Relaxed structures from a DFT study of one He atom on free-standing graphene with a six-atom hole (one ring) whose 6 rim atoms each carry one H

They can include metastable forms, forms that only their symmetry keeps from distorting, and reference structures, such as a clean host or a free molecule. Many lattices were held, and may come from another functional. Learned potentials proposed many of the starting structures, and made any amorphous part.

A sheet (66 C, 6 H and 1 He atoms), relaxed in r2SCAN+rVV10:
73
Lattice="14.7365 0 0 -7.3683 12.7622 0 0 0 14" pbc="T T F"
C 3.689 0.722 0.012
C 6.147 0.708 0.01
C 8.592 0.708 0.011
C 11.05 0.722 0.013
H 1.573 0.907 0.014
H 13.166 0.907 0.017
C 2.506 1.446 0.013
C 4.919 1.422 0.011
C 7.369 1.415 0.01
C 9.82 1.422 0.012
C 12.233 1.446 0.015
H 0.001 1.815 0.015
C 2.471 2.832 0.012
C 4.915 2.837 0.011
C 7.369 2.839 0.01
C 9.824 2.837 0.011
C 12.268 2.832 0.013
C 0.001 2.892 0.014
C 3.692 3.548 0.011
C 6.146 3.548 0.01
C 8.592 3.548 0.01
C 11.047 3.547 0.011
C -1.217 3.555 0.012
C 1.219 3.555 0.012
C -1.226 4.97 0.011
C 1.228 4.97 0.011
C 3.687 4.968 0.01
C 6.145 4.961 0.01
C 8.594 4.961 0.01
C 11.051 4.968 0.01
C -2.458 5.676 0.01
C 0.001 5.674 0.01
C 2.46 5.676 0.01
C 4.911 5.673 0.01
C 7.369 5.666 0.01
C 9.827 5.673 0.01
C -2.457 7.089 0.009
C 0.001 7.095 0.01
C 2.459 7.089 0.01
C 4.91 7.085 0.011
C 7.369 7.088 0.01
C 9.829 7.085 0.01
C -3.681 7.794 0.01
C -1.224 7.801 0.009
C 1.226 7.801 0.01
C 3.683 7.794 0.011
C 6.142 7.792 0.011
C 8.596 7.792 0.011
C -3.677 9.214 0.01
C -1.222 9.214 0.009
C 1.224 9.214 0.01
C 3.679 9.214 0.012
C 6.151 9.207 0.013
C 8.587 9.207 0.012
C -4.898 9.929 0.012
C -2.454 9.925 0.01
C 0.001 9.922 0.01
C 2.455 9.925 0.011
C 4.899 9.929 0.013
C 7.369 9.869 0.014
H 7.369 10.947 0.015
C -4.862 11.316 0.013
C -2.45 11.34 0.011
C 0.001 11.346 0.01
C 2.452 11.34 0.012
C 4.864 11.315 0.015
H -5.796 11.855 0.014
H 5.797 11.854 0.016
C -3.68 12.039 0.012
C 3.681 12.039 0.013
C -1.222 12.054 0.01
C 1.224 12.054 0.011
He -0.008 0.014 2.113

A sheet (66 C, 6 H and 1 He atoms), relaxed in r2SCAN+rVV10:
73
Lattice="14.7365 0 0 -7.3683 12.7622 0 0 0 14" pbc="T T F"
C 3.688 0.723 5.926
C 6.145 0.709 5.926
C 8.591 0.709 5.926
C 11.049 0.723 5.924
H 1.572 0.908 5.924
H 13.165 0.908 5.921
C 2.505 1.447 5.925
C 4.917 1.423 5.926
C 7.368 1.416 5.926
C 9.819 1.423 5.925
C 12.231 1.446 5.923
H 0 1.816 5.921
C 2.469 2.833 5.925
C 4.914 2.837 5.926
C 7.368 2.84 5.926
C 9.822 2.837 5.926
C 12.267 2.833 5.924
C 0 2.893 5.923
C 3.69 3.548 5.926
C 6.145 3.548 5.926
C 8.591 3.548 5.926
C 11.046 3.548 5.925
C -1.219 3.556 5.924
C 1.218 3.555 5.924
C -1.228 4.97 5.925
C 1.227 4.971 5.925
C 3.686 4.968 5.926
C 6.143 4.961 5.926
C 8.593 4.961 5.926
C 11.05 4.968 5.926
C -2.46 5.677 5.926
C 0 5.675 5.926
C 2.459 5.677 5.926
C 4.91 5.673 5.926
C 7.368 5.667 5.926
C 9.826 5.673 5.926
C -2.458 7.089 5.926
C 0 7.096 5.926
C 2.458 7.089 5.926
C 4.909 7.086 5.926
C 7.368 7.088 5.926
C 9.827 7.086 5.926
C -3.682 7.794 5.926
C -1.225 7.801 5.926
C 1.224 7.801 5.926
C 3.682 7.794 5.926
C 6.141 7.792 5.926
C 8.595 7.792 5.926
C -3.678 9.215 5.926
C -1.223 9.215 5.926
C 1.223 9.215 5.926
C 3.677 9.214 5.926
C 6.15 9.207 5.926
C 8.586 9.207 5.926
C -4.899 9.93 5.926
C -2.455 9.926 5.926
C 0 9.923 5.926
C 2.454 9.925 5.926
C 4.898 9.93 5.926
C 7.368 9.87 5.926
H 7.368 10.947 5.926
C -4.864 11.316 5.926
C -2.451 11.34 5.926
C 0 11.347 5.926
C 2.45 11.34 5.926
C 4.863 11.316 5.925
H -5.797 11.855 5.926
H 5.796 11.855 5.924
C -3.681 12.04 5.926
C 3.68 12.04 5.925
C -1.223 12.054 5.926
C 1.222 12.054 5.926
He 14.715 0.019 8.079
